Relaxed surfaces of Y5CSe4 (I4/m)

Miller indices refer to the conventional cell with roughly a = 8.9 Å, c = 5.6 Å. A slab's termination, or an adsorbate's site, needn't be the most stable one. Unless it was free, the lattice is the bulk crystal's, which may come from another functional.

A (001) slab with N added as an adsorbate (3 C, 1 N, 12 Se and 15 Y atoms), relaxed in RPBE with the first 20 atoms held:
31
Lattice="9.0485 0 0 0 9.0485 0 0 0 21.0053" pbc="T T F"
Se 6.318 0.895 6.181
Se 0.895 2.731 6.181
Se 8.153 6.318 6.181
Se 2.731 8.153 6.181
Y 3.73 2.165 6.538
Y 6.884 3.73 6.538
Y 2.165 5.319 6.538
Y 5.319 6.884 6.538
C 4.524 4.524 6.637
Y 0 0 6.798
C 0 0 9.253
Y 6.654 0.864 9.253
Se 3.713 1.733 9.253
Y 0.864 2.395 9.253
Se 7.315 3.713 9.253
Y 4.524 4.524 9.253
Se 1.733 5.335 9.253
Y 8.184 6.654 9.253
Se 5.335 7.315 9.253
Y 2.395 8.184 9.253
C 4.523 4.524 11.485
Y 0 0 11.707
Y 3.767 2.238 12.037
Y 6.809 3.768 12.038
Y 2.238 5.281 12.038
Y 5.28 6.811 12.038
Se 6.313 0.886 12.294
Se 0.885 2.735 12.293
Se 8.162 6.314 12.293
Se 2.734 8.163 12.293
N 4.524 4.524 12.878

A (001) slab (3 C, 12 Se and 15 Y atoms), relaxed in RPBE with the first 20 atoms held:
30
Lattice="9.0485 0 0 0 9.0485 0 0 0 21.0053" pbc="T T F"
Se 6.318 0.895 6.181
Se 0.895 2.731 6.181
Se 8.153 6.318 6.181
Se 2.731 8.153 6.181
Y 3.73 2.165 6.538
Y 6.884 3.73 6.538
Y 2.165 5.319 6.538
Y 5.319 6.884 6.538
C 4.524 4.524 6.637
Y 0 0 6.798
C 0 0 9.253
Y 6.654 0.864 9.253
Se 3.713 1.733 9.253
Y 0.864 2.395 9.253
Se 7.315 3.713 9.253
Y 4.524 4.524 9.253
Se 1.733 5.335 9.253
Y 8.184 6.654 9.253
Se 5.335 7.315 9.253
Y 2.395 8.184 9.253
Y 0 0 11.707
C 4.523 4.524 11.864
Y 3.73 2.164 11.964
Y 6.883 3.731 11.965
Y 2.164 5.318 11.965
Y 5.317 6.885 11.965
Se 6.319 0.895 12.325
Se 0.895 2.73 12.324
Se 8.153 6.319 12.325
Se 2.729 8.153 12.324
